Relaxed structures: Fm-3m CsF(110) on Immm RbO(001)

1 cell of CsF(110) on 1 of RbO(001), with [1-10] along [100]; the film is strained by +0.0% and −1.6% in the plane and +1.1% along its normal. The learned potential PET-MAD placed the film on the substrate, for up to three pairs of terminations. DFT then relaxed up to 6 Å on each side of the interface, with the rest of the substrate held and the rest of the film rigid, and the same atoms of each slab alone.

The interface (9 Cs, 9 F, 12 O and 12 Rb atoms), relaxed in r2SCAN+rVV10:
42
Lattice="4.14 0 0 0 5.951 0 0 0 53.76" pbc="T T F"
Rb 4.13 5.941 7.229
O 2.062 0.753 8.807
O 2.061 5.193 8.811
Rb 2.069 2.973 10.43
Rb 4.135 0 10.539
O 4.136 2.219 12.234
O 4.139 3.724 12.232
Rb 2.07 2.975 13.943
Rb 0 0 14.007
O 2.07 0.758 15.731
O 2.07 5.193 15.731
Rb 0 0 17.455
Rb 2.07 2.975 17.519
O 0 2.218 19.243
O 0 3.733 19.243
Rb 0 0 21.031
Rb 2.07 2.975 20.967
O 2.08 0.723 22.766
O 2.08 5.172 22.763
Rb 0.02 0.01 24.529
Rb 2.124 2.888 24.465
O 0.06 3.766 25.995
O 0.063 2.35 26.492
Rb 2.135 3.734 27.726
Cs 0.076 0.995 29.162
F 0.071 4.007 29.634
F 2.148 1.024 31.288
Cs 2.146 3.988 31.598
Cs 0.077 0.992 33.554
F 0.078 3.964 33.701
F 2.149 0.978 35.742
Cs 2.149 3.953 35.742
Cs 0.079 0.978 37.869
F 0.079 3.953 37.869
F 2.149 0.978 39.997
Cs 2.149 3.953 39.997
F 0.082 3.952 42.097
Cs 0.066 0.977 42.156
Cs 2.161 3.96 44.269
F 2.143 0.983 44.419
F 0.091 3.949 46.217
Cs 0.077 0.979 46.413

The strained slab of Fm-3m CsF(110) alone (9 Cs and 9 F atoms), relaxed in r2SCAN+rVV10:
18
Lattice="4.14 0 0 0 5.951 0 0 0 30.24" pbc="T T F"
Cs 0.066 0.956 6.569
F 0.094 3.929 6.759
F 2.138 0.958 8.557
Cs 2.163 3.932 8.713
Cs 0.076 0.951 10.844
F 0.087 3.927 10.908
F 2.154 0.955 12.999
Cs 2.154 3.931 12.999
Cs 0.083 0.955 15.127
F 0.083 3.931 15.127
F 2.154 0.955 17.255
Cs 2.154 3.931 17.255
Cs 0.071 0.955 19.414
F 0.086 3.93 19.355
Cs 2.166 3.938 21.527
F 2.147 0.961 21.677
F 0.096 3.926 23.474
Cs 0.082 0.956 23.671
